Relaxed crystal structures

Al2Ge (P-3m1), relaxed in optB86b-vdW:
{"group": "P-3m1", "cell": {"a": 2.917, "c": 7.031}, "sites": [["Ge", "1a", 0, 0, 0], ["Al", "2d", "1/3", "2/3", 0.3373]]}

Pb2Bi (P-3m1), relaxed in optB86b-vdW:
{"group": "P-3m1", "cell": {"a": 3.525, "c": 8.637}, "sites": [["Bi", "1a", 0, 0, 0], ["Pb", "2d", "1/3", "2/3", 0.3343]]}

GeP2 (P-3m1), relaxed in optB86b-vdW:
{"group": "P-3m1", "cell": {"a": 3.566, "c": 4.473}, "sites": [["Ge", "1a", 0, 0, 0], ["P", "2d", "1/3", "2/3", 0.3427]]}

BaSi2 (P-3m1), relaxed in optB86b-vdW:
{"group": "P-3m1", "cell": {"a": 4.053, "c": 5.297}, "sites": [["Ba", "1a", 0, 0, 0], ["Si", "2d", "1/3", "2/3", 0.4344]]}

NaSi2 (P-3m1), relaxed in optB86b-vdW:
{"group": "P-3m1", "cell": {"a": 3.864, "c": 5.074}, "sites": [["Na", "1a", 0, 0, 0], ["Si", "2d", "1/3", "2/3", 0.4282]]}

KSi2 (P-3m1), relaxed in optB86b-vdW:
{"group": "P-3m1", "cell": {"a": 3.938, "c": 5.625}, "sites": [["K", "1a", 0, 0, 0], ["Si", "2d", "1/3", "2/3", 0.4426]]}

CsSi2 (P-3m1), relaxed in optB86b-vdW:
{"group": "P-3m1", "cell": {"a": 3.962, "c": 6.258}, "sites": [["Cs", "1a", 0, 0, 0], ["Si", "2d", "1/3", "2/3", 0.4501]]}

RbSi2 (P-3m1), relaxed in rev-vdW-DF2:
{"group": "P-3m1", "cell": {"a": 3.955, "c": 5.943}, "sites": [["Rb", "1a", 0, 0, 0], ["Si", "2d", "1/3", "2/3", 0.4465]]}

PSe2 (P-3m1), relaxed in optB86b-vdW:
{"group": "P-3m1", "cell": {"a": 3.485, "c": 6.109}, "sites": [["P", "1a", 0, 0, 0], ["Se", "2d", "1/3", "2/3", 0.2455]]}

AsS2 (P-3m1), relaxed in rev-vdW-DF2:
{"group": "P-3m1", "cell": {"a": 3.459, "c": 5.862}, "sites": [["As", "1a", 0, 0, 0], ["S", "2d", "1/3", "2/3", 0.2516]]}

SbS2 (P-3m1), relaxed in rev-vdW-DF2:
{"group": "P-3m1", "cell": {"a": 3.726, "c": 5.836}, "sites": [["Sb", "1a", 0, 0, 0], ["S", "2d", "1/3", "2/3", 0.2689]]}

PS2 (P-3m1), relaxed in rev-vdW-DF2:
{"group": "P-3m1", "cell": {"a": 3.284, "c": 5.824}, "sites": [["P", "1a", 0, 0, 0], ["S", "2d", "1/3", "2/3", 0.2359]]}

PS2 (P-3m1), relaxed in optB86b-vdW:
{"group": "P-3m1", "cell": {"a": 3.282, "c": 5.831}, "sites": [["P", "1a", 0, 0, 0], ["S", "2d", "1/3", "2/3", 0.2354]]}

PS2 (P-3m1), relaxed in r2SCAN+rVV10:
{"group": "P-3m1", "cell": {"a": 3.271, "c": 5.858}, "sites": [["P", "1a", 0, 0, 0], ["S", "2d", "1/3", "2/3", 0.2308]]}
